Relaxed structures: TiPt5P

In TiPt5P, one Ti atom in 4 was replaced by Zr or Hf. All runs used one cell of 28 atoms, in which the atoms and the lattice relaxed.

TiPt5P (P4/mmm), relaxed in SCAN+rVV10 (VASP):
{"group": "P4/mmm", "cell": {"a": 3.879, "c": 6.817}, "sites": [["P", "1d", 0.5, 0.5, 0.5], ["Pt", "1c", 0.5, 0.5, 0], ["Pt", "4i", 0, 0.5, 0.2878], ["Ti", "1a", 0, 0, 0]]}

Zr substituting for Ti in TiPt5P (P4/mmm), 1 in 4, relaxed in r2SCAN (our DFT code):
{"group": "I4/mmm", "cell": {"a": 7.901, "c": 13.793}, "sites": [["P", "8f", 0.25, 0.25, 0.25], ["Pt", "8h", 0.2472, 0.2472, 0.5], ["Pt", "16n", 0, 0.2489, 0.3564], ["Pt", "16n", 0, 0.2539, 0.1454], ["Ti", "2b", 0, 0, 0.5], ["Ti", "4c", 0, 0.5, 0], ["Zr", "2a", 0, 0, 0]]}

Zr substituting for Ti in TiPt5P (P4/mmm), 1 in 4, relaxed in PBEsol (our DFT code):
{"group": "I4/mmm", "cell": {"a": 7.866, "c": 13.7}, "sites": [["P", "8f", 0.25, 0.25, 0.25], ["Pt", "8h", 0.2473, 0.2473, 0.5], ["Pt", "16n", 0, 0.249, 0.3564], ["Pt", "16n", 0, 0.2538, 0.1453], ["Ti", "2b", 0, 0, 0.5], ["Ti", "4c", 0, 0.5, 0], ["Zr", "2a", 0, 0, 0]]}

Zr substituting for Ti in TiPt5P (P4/mmm), 1 in 4, relaxed in SCAN+rVV10 (VASP):
{"group": "I4/mmm", "cell": {"a": 7.793, "c": 13.676}, "sites": [["P", "8f", 0.25, 0.25, 0.25], ["Pt", "8h", 0.2468, 0.2468, 0.5], ["Pt", "16n", 0, 0.249, 0.356], ["Pt", "16n", 0, 0.2539, 0.1458], ["Ti", "2b", 0, 0, 0.5], ["Ti", "4c", 0, 0.5, 0], ["Zr", "2a", 0, 0, 0]]}

Zr substituting for Ti in TiPt5P (P4/mmm), 1 in 4, relaxed in HSE06 (our DFT code):
{"group": "I4/mmm", "cell": {"a": 7.88, "c": 13.722}, "sites": [["P", "8f", 0.25, 0.25, 0.25], ["Pt", "8h", 0.2473, 0.2473, 0.5], ["Pt", "16n", 0, 0.2489, 0.3559], ["Pt", "16n", 0, 0.2539, 0.1459], ["Ti", "2b", 0, 0, 0.5], ["Ti", "4c", 0, 0.5, 0], ["Zr", "2a", 0, 0, 0]]}

Hf substituting for Ti in TiPt5P (P4/mmm), 1 in 4, relaxed in r2SCAN (our DFT code):
{"group": "I4/mmm", "cell": {"a": 7.898, "c": 13.781}, "sites": [["Hf", "2a", 0, 0, 0], ["P", "8f", 0.25, 0.25, 0.25], ["Pt", "8h", 0.2477, 0.2477, 0.5], ["Pt", "16n", 0, 0.2491, 0.3565], ["Pt", "16n", 0, 0.2534, 0.1451], ["Ti", "2b", 0, 0, 0.5], ["Ti", "4c", 0, 0.5, 0]]}

Hf substituting for Ti in TiPt5P (P4/mmm), 1 in 4, relaxed in PBEsol (our DFT code):
{"group": "I4/mmm", "cell": {"a": 7.864, "c": 13.69}, "sites": [["Hf", "2a", 0, 0, 0], ["P", "8f", 0.25, 0.25, 0.25], ["Pt", "8h", 0.2477, 0.2477, 0.5], ["Pt", "16n", 0, 0.2491, 0.3565], ["Pt", "16n", 0, 0.2535, 0.1451], ["Ti", "2b", 0, 0, 0.5], ["Ti", "4c", 0, 0.5, 0]]}

Hf substituting for Ti in TiPt5P (P4/mmm), 1 in 4, relaxed in SCAN+rVV10 (VASP):
{"group": "I4/mmm", "cell": {"a": 7.785, "c": 13.664}, "sites": [["Hf", "2a", 0, 0, 0], ["P", "8f", 0.25, 0.25, 0.25], ["Pt", "8h", 0.2479, 0.2479, 0.5], ["Pt", "16n", 0, 0.2492, 0.3561], ["Pt", "16n", 0, 0.2531, 0.1453], ["Ti", "2b", 0, 0, 0.5], ["Ti", "4c", 0, 0.5, 0]]}

Hf substituting for Ti in TiPt5P (P4/mmm), 1 in 4, relaxed in HSE06 (our DFT code):
{"group": "I4/mmm", "cell": {"a": 7.878, "c": 13.715}, "sites": [["Hf", "2a", 0, 0, 0], ["P", "8f", 0.25, 0.25, 0.25], ["Pt", "8h", 0.2476, 0.2476, 0.5], ["Pt", "16n", 0, 0.2489, 0.356], ["Pt", "16n", 0, 0.2537, 0.1458], ["Ti", "2b", 0, 0, 0.5], ["Ti", "4c", 0, 0.5, 0]]}
